Relaxed point defects in Sr5ZrTi4O15 (R-3m)

Each is one defect in a periodic cell, named by the atoms that it adds and removes. Nearby atoms may have rearranged, and its site needn't be the most stable one. Unless it was free, the lattice is the bulk crystal's, which may come from another functional.

O in place of one Zr atom (O46Sr15Ti12Zr2, charge -6), loosely relaxed in r2SCAN:
75
Lattice="-8.3821 -4.8394 0 -8.3821 4.8394 0 -2.794 -1.6131 -11.4377" pbc="T T T"
Sr -14.028 -1.623 -11.434
O -9.919 -3.974 -11.309
O -7.173 0.842 -11.165
O -12.657 1.042 -11.158
Ti -11.192 0.047 -10.428
Ti -16.806 -0.03 -10.325
Ti -5.638 0.005 -10.324
O -4.046 -0.825 -9.487
O -15.364 -0.952 -9.403
O -9.719 -0.817 -9.388
Sr -11.241 -3.262 -9.252
O -8.276 -3.255 -9.174
O -12.579 -0.852 -9.194
O -10.993 1.618 -9.155
Sr -8.443 1.645 -9.217
O -9.679 -5.586 -9.086
O -13.807 -3.338 -9.11
Sr -5.66 -3.257 -9.077
O -6.871 -0.851 -9.046
Ti -2.911 -1.604 -8.086
Ti -8.37 -1.663 -8.04
Ti -14.04 -1.598 -8.042
Sr -11.126 -0.09 -7.353
O -15.459 -2.564 -7.153
O -4.32 -2.279 -7.206
O -11.451 -4.769 -7.058
O -9.943 -2.427 -7.128
O -14.324 -0.057 -7.134
Sr -8.41 -4.749 -6.917
Sr -5.699 -0.134 -6.859
O -8.607 -0.014 -6.903
O -7.284 -2.346 -6.823
O -9.947 2.608 -6.784
O -12.749 -2.201 -6.731
Zr -11.27 -3.189 -5.712
Zr -8.447 1.684 -5.708
O -11.739 0.365 -5.321
O -16.388 -1.392 -4.764
Sr -13.855 -0.762 -4.783
Sr -11.735 2.801 -4.838
O -9.749 -4.19 -4.662
Sr -8.246 -1.697 -4.579
O -5.699 -1.43 -4.576
O -7.048 0.776 -4.47
O -4.255 0.815 -4.474
O -7.107 -3.811 -4.263
O -10.941 -1.755 -4.318
O -9.732 1.264 -4.202
Ti -16.739 -0.018 -3.52
Ti -11.141 0.084 -3.545
Ti -5.612 -0.059 -3.444
O -12.698 0.977 -3.359
O -15.23 -0.863 -2.37
O -4.096 -0.947 -2.391
O -9.564 -0.753 -2.425
Sr -11.183 -3.345 -2.316
Sr -8.282 1.599 -2.263
O -6.927 -0.83 -2.156
O -9.667 3.968 -2.215
O -8.51 -3.261 -2.139
Sr -5.926 -3.097 -2.076
O -5.532 1.498 -2.074
O -12.337 -1.122 -2.043
O -10.801 1.519 -1.863
Ti -13.895 -1.644 -1.248
Ti -8.534 -1.578 -1.192
Ti -11.156 3.152 -1.207
O -4.293 -2.368 -0.054
O -9.981 -2.25 -0.107
O -14.118 0.053 -0.077
O -8.53 0.103 -0.079
O -2.938 0.129 -0.103
O -7.141 2.483 -0.102
Sr -8.416 4.788 -0.076
Sr -5.577 -0.03 -0.006
